Relaxed point defects in NaSi2Ir (Cmcm)

Each is one defect in a periodic cell, named by the atoms that it adds and removes. Nearby atoms may have rearranged, and its site needn't be the most stable one. Unless it was free, the lattice is the bulk crystal's, which may come from another functional.

One interstitial He atom (HeIr4Na4Si8), relaxed in r2SCAN with the lattice free:
17
Lattice="-1.9779 -5.5884 0.0002 -7.9065 0.0009 0 11.8597 -0.0016 -6.8966" pbc="T T T"
Si 5.919 -2.104 -6.528
Si 9.853 -1.977 -6.533
He 4.036 -5.345 -5.178
Na 1.865 -4.95 -5.178
Na 6.129 -5.04 -5.178
Ir 7.89 -2.417 -5.178
Ir 3.932 -2.303 -5.178
Si -1.987 -2.103 -3.828
Si 1.946 -1.976 -3.823
Si -0.007 -3.616 -3.078
Si 3.921 -3.488 -3.071
Ir -5.95 -3.222 -1.733
Ir -1.997 -3.222 -1.727
Na -3.976 -0.59 -1.739
Na -0.023 -0.59 -1.721
Si -3.96 -3.615 -0.381
Si -7.939 -3.487 -0.388
